Relaxed crystal structures

Er2Au2In (P4/mbm), relaxed in r2SCAN:
{"group": "P4/mbm", "cell": {"a": 7.846, "c": 3.675}, "sites": [["Er", "4g", 0.168, 0.668, 0], ["Au", "4h", 0.3707, 0.8707, 0.5], ["In", "2b", 0, 0, 0.5]]}

ErPt2In (P63/mmc), relaxed in r2SCAN:
{"group": "P6_3/mmc", "cell": {"a": 4.525, "c": 8.949}, "sites": [["In", "2a", 0, 0, 0], ["Er", "2c", "1/3", "2/3", 0.25], ["Pt", "4f", "1/3", "2/3", 0.5919]]}

ErPd2In (Fm-3m), relaxed in r2SCAN:
{"group": "Fm-3m", "cell": {"a": 6.701}, "sites": [["Er", "4a", 0, 0, 0], ["In", "4b", 0.5, 0.5, 0.5], ["Pd", "8c", 0.25, 0.25, 0.25]]}

ErIr2In (Fm-3m), relaxed in r2SCAN:
{"group": "Fm-3m", "cell": {"a": 6.579}, "sites": [["Er", "4a", 0, 0, 0], ["In", "4b", 0.5, 0.5, 0.5], ["Ir", "8c", 0.25, 0.25, 0.25]]}

Er4InSb5 (R-3m), relaxed in r2SCAN:
{"group": "R-3m", "cell": {"a": 4.333, "c": 53.274}, "sites": [["In", "3a", 0, 0, 0], ["Er", "6c", 0, 0, 0.4003], ["Er", "6c", 0, 0, 0.1998], ["Sb", "6c", 0, 0, 0.3008], ["Sb", "6c", 0, 0, 0.1001], ["Sb", "3b", 0, 0, 0.5]]}

InSb (Fm-3m), relaxed in r2SCAN:
{"group": "Fm-3m", "cell": {"a": 6.089}, "sites": [["In", "4a", 0, 0, 0], ["Sb", "4b", 0.5, 0.5, 0.5]]}

ErRu2In (Fm-3m), relaxed in r2SCAN:
{"group": "Fm-3m", "cell": {"a": 6.542}, "sites": [["Er", "4a", 0, 0, 0], ["In", "4b", 0.5, 0.5, 0.5], ["Ru", "8c", 0.25, 0.25, 0.25]]}

ErIr2In (P63/mmc), relaxed in r2SCAN:
{"group": "P6_3/mmc", "cell": {"a": 4.507, "c": 8.822}, "sites": [["In", "2a", 0, 0, 0], ["Er", "2c", "1/3", "2/3", 0.25], ["Ir", "4f", "1/3", "2/3", 0.6073]]}

ErAuIn (P-62m), relaxed in r2SCAN:
{"group": "P-62m", "cell": {"a": 7.74, "c": 3.845}, "sites": [["Er", "3g", 0.5986, 0, 0.5], ["In", "3f", 0.2653, 0, 0], ["Au", "2c", "1/3", "2/3", 0], ["Au", "1b", 0, 0, 0.5]]}

ErCu2In (Fm-3m), relaxed in r2SCAN:
{"group": "Fm-3m", "cell": {"a": 6.536}, "sites": [["Er", "4a", 0, 0, 0], ["In", "4b", 0.5, 0.5, 0.5], ["Cu", "8c", 0.25, 0.25, 0.25]]}

ErCu2In (Fm-3m), relaxed in PBE:
{"group": "Fm-3m", "cell": {"a": 6.606}, "sites": [["Er", "4a", 0, 0, 0], ["In", "4b", 0.5, 0.5, 0.5], ["Cu", "8c", 0.25, 0.25, 0.25]]}
